Relaxed point defects in LaAuO (P4/nmm)

Each is one defect in a periodic cell, named by the atoms that it adds and removes. Nearby atoms may have rearranged, and its site needn't be the most stable one. Unless it was free, the lattice is the bulk crystal's, which may come from another functional.

One interstitial La atom (Au16La17O16, charge +1), loosely relaxed in HSE06:
49
Lattice="0 8.1002 -7.5616 8.1002 0 -7.5616 -8.1002 0 -7.5616" pbc="T T T"
Au -1.09 7.176 -19.578
Au 0.525 5.1 -18.396
La -1.063 3.152 -16.432
La -1.029 7.102 -16.424
La 3.039 7.11 -16.312
La -5.062 7.174 -16.244
O 0.98 3.115 -15.199
O -1.003 5.108 -15.159
O 3.029 5.071 -15.151
O 1.012 7.125 -15.167
O -5.074 5.159 -15.102
O 5.056 7.114 -15.14
O -3.017 7.164 -15.016
O -7.088 7.174 -14.947
La 0.724 1.211 -13.963
La -3.001 5.044 -13.978
La 0.993 5.144 -13.918
La 5.058 5.135 -13.903
La -5.046 8.055 -12.23
Au -1.107 2.959 -12.059
Au -0.779 7.47 -11.992
Au -5.069 2.539 -11.919
Au 2.855 3.142 -11.925
Au 3.013 7.104 -11.899
Au -4.926 5.23 -11.437
Au 5.253 1.131 -10.864
Au -2.244 5.353 -10.934
Au 0.795 1.046 -10.798
Au 0.924 5.196 -10.786
Au -2.978 0.953 -10.705
Au 4.983 5.213 -10.739
La 3.03 3.14 -8.86
La -0.962 3.176 -8.93
La -0.969 7.139 -8.754
La -5.086 3.05 -8.732
O -0.905 1.106 -7.777
O 3.034 1.066 -7.651
O 6.994 1.112 -7.681
O -3.006 3.127 -7.697
O 1.019 3.111 -7.638
O 5.025 3.096 -7.647
O -1.019 5.111 -7.583
O -5.054 0.974 -7.053
La -2.732 1.208 -6.513
La 5.005 1.048 -6.392
La 1.057 1.067 -6.438
La 0.966 5.05 -6.367
Au -1.156 3.147 -4.423
Au 1.076 0.982 -3.041

O in place of one Au atom (Au15La16O17, charge +1), loosely relaxed in r2SCAN:
48
Lattice="0 8.1002 -7.5616 8.1002 0 -7.5616 -8.1002 0 -7.5616" pbc="T T T"
Au -0.968 7.057 -19.575
Au 0.999 5.272 -18.252
La -1.101 7.033 -16.386
La 3.034 7.027 -16.423
La -1.074 3.008 -16.296
La -5.125 7.156 -16.215
O 0.97 7.056 -15.267
O 3.021 5.051 -15.202
O -1.117 5.037 -15.113
O -3.075 7.1 -15.087
O 5.014 7.09 -15.084
O 0.962 3.012 -15.05
O -7.123 7.188 -15.024
O -1.05 1.064 -14.933
La 5.075 5.016 -13.988
La 0.96 5.109 -14.026
La -3.158 5.052 -13.921
La 1.003 1.027 -13.737
Au -5.19 6.965 -12.112
Au -5.658 2.971 -11.986
Au -0.642 7.053 -12.018
Au 2.769 4.107 -11.82
Au 2.428 6.881 -11.765
Au 5.1 2.814 -11.375
Au -3.032 2.962 -11.328
Au -3.389 0.291 -10.951
Au 5.012 5.533 -10.759
Au -2.797 5.579 -10.807
O 1.02 2.951 -10.261
La -0.84 3.066 -9.013
La 2.845 3.014 -8.903
La -5.101 3.002 -8.792
La -1.017 7.192 -8.684
O -1.021 1.004 -7.752
O 2.949 0.957 -7.674
O -0.98 5.094 -7.688
O -3.069 3.034 -7.62
O 2.953 5.067 -7.644
O 5.012 3.024 -7.527
O -5.087 1.069 -7.432
O 0.971 3.027 -7.446
La -2.97 1.047 -6.391
La 0.939 0.967 -6.436
La 4.916 1.026 -6.375
La 0.965 5.076 -6.347
Au -0.394 3.049 -4.306
Au -2.965 0.211 -3.279
Au 0.974 0.884 -3.058

O in place of one Au atom (Au15La16O17, charge +3), loosely relaxed in r2SCAN:
48
Lattice="0 8.1002 -7.5616 8.1002 0 -7.5616 -8.1002 0 -7.5616" pbc="T T T"
Au -2.299 7.294 -19.041
Au -0.605 5.178 -18.933
La -0.87 2.96 -16.315
La 3.265 6.866 -16.321
La -0.908 7.01 -16.329
La -4.921 7.017 -16.067
O 1.213 2.898 -15.346
O -0.909 5.031 -15.263
O 1.158 6.961 -15.223
O 3.186 4.928 -15.003
O -4.871 4.96 -14.982
O 5.206 6.965 -15.012
O -6.946 7.004 -14.874
O -2.858 6.96 -14.939
La 1.02 4.803 -13.939
La -2.74 4.786 -13.815
La 5.166 4.959 -13.785
La 0.905 1.212 -13.728
O -0.61 2.994 -13.348
Au -5.067 2.72 -12.172
Au 2.985 2.947 -11.987
Au 3.147 8.052 -11.582
Au 0.393 7.91 -11.34
Au -0.591 5.22 -11.177
Au -2.439 7.368 -11.21
Au 5.486 1.98 -11.09
Au 2.088 5.535 -11.07
Au -2.8 1.818 -10.877
Au -6.051 4.94 -10.839
Au -3.218 4.75 -10.678
Au 4.795 4.747 -10.712
La -0.946 3.032 -8.771
La 3.182 3.022 -8.823
La -4.849 2.887 -8.701
La -0.819 6.927 -8.595
O 3.208 0.904 -7.804
O 7.212 0.884 -7.674
O 1.141 2.959 -7.731
O 5.163 2.962 -7.676
O -0.865 0.949 -7.64
O -4.924 0.926 -7.361
O -2.856 2.953 -7.433
O -0.877 4.926 -7.405
La 1.231 0.909 -6.541
La 5.219 1.011 -6.439
La -2.855 0.922 -6.307
La 1.194 4.885 -6.303
Au 0.181 2.543 -4.048

O in place of one Au atom (Au15La16O17, charge +1), loosely relaxed in HSE06:
48
Lattice="0 8.1002 -7.5616 8.1002 0 -7.5616 -8.1002 0 -7.5616" pbc="T T T"
Au -0.934 7.085 -19.522
Au 0.989 5.277 -18.27
La -1.102 7.034 -16.373
La 3.041 7.03 -16.415
La -1.073 3.003 -16.277
La -5.128 7.158 -16.197
O 0.972 7.059 -15.276
O 3.022 5.053 -15.203
O -1.116 5.039 -15.112
O -3.073 7.102 -15.098
O 5.016 7.088 -15.088
O 0.961 3.013 -15.04
O -7.128 7.188 -15.026
O -1.048 1.061 -14.929
La 0.963 5.11 -14.056
La 5.077 5.009 -14.006
La -3.159 5.052 -13.937
La 1.002 1.023 -13.755
Au -5.196 6.957 -12.097
Au -5.648 2.984 -11.959
Au -0.612 7.043 -11.988
Au 2.726 4.091 -11.816
Au 2.4 6.858 -11.73
Au 5.092 2.832 -11.37
Au -3.007 2.95 -11.316
Au -3.397 0.291 -10.995
Au -2.812 5.574 -10.841
Au 4.992 5.557 -10.819
O 1.027 2.93 -10.227
La -0.827 3.062 -9.012
La 2.835 3.009 -8.891
La -5.099 3.001 -8.774
La -1.021 7.191 -8.676
O -1.021 1.005 -7.753
O 2.947 0.953 -7.67
O -0.98 5.094 -7.694
O -3.072 3.031 -7.62
O 2.951 5.068 -7.645
O 5.016 3.025 -7.529
O -5.089 1.069 -7.426
O 0.966 3.029 -7.443
La -2.971 1.049 -6.403
La 0.937 0.97 -6.448
La 4.917 1.03 -6.395
La 0.962 5.074 -6.363
Au -0.397 3.048 -4.28
Au -2.938 0.22 -3.305
Au 0.989 0.892 -3.058

O in place of one Au atom (Au15La16O17, charge +3), relaxed in HSE06:
48
Lattice="0 8.1002 -7.5616 8.1002 0 -7.5616 -8.1002 0 -7.5616" pbc="T T T"
Au -2.301 7.308 -19.026
Au -0.621 5.166 -18.91
La -0.872 2.961 -16.302
La 3.265 6.855 -16.298
La -0.908 7.008 -16.309
La -4.921 7.014 -16.048
O 1.222 2.905 -15.361
O -0.904 5.032 -15.261
O 1.16 6.96 -15.226
O 3.189 4.922 -14.993
O -4.871 4.962 -14.971
O 5.204 6.96 -15.01
O -6.952 7.006 -14.887
O -2.856 6.958 -14.937
La 1.023 4.8 -13.952
La 0.9 1.219 -13.768
La -2.734 4.783 -13.83
La 5.166 4.962 -13.784
O -0.611 2.986 -13.394
Au -5.088 2.72 -12.154
Au 2.99 2.953 -11.961
Au 3.143 8.078 -11.59
Au 0.377 7.884 -11.337
Au -0.597 5.199 -11.196
Au -2.461 7.356 -11.21
Au 5.526 1.991 -11.114
Au 2.091 5.555 -11.081
Au -2.801 1.842 -10.887
Au -6.058 4.947 -10.853
Au -3.223 4.735 -10.698
Au 4.79 4.764 -10.715
La 3.185 3.026 -8.799
La -4.829 2.891 -8.677
La -0.948 3.034 -8.736
La -0.829 6.919 -8.594
O 3.211 0.899 -7.805
O 7.207 0.878 -7.69
O 1.142 2.964 -7.725
O 5.162 2.961 -7.674
O -0.865 0.947 -7.635
O -4.915 0.923 -7.363
O -2.851 2.952 -7.411
O -0.882 4.929 -7.397
La 1.233 0.908 -6.561
La 5.224 1.006 -6.457
La -2.856 0.914 -6.317
La 1.187 4.897 -6.315
Au 0.206 2.532 -4.031
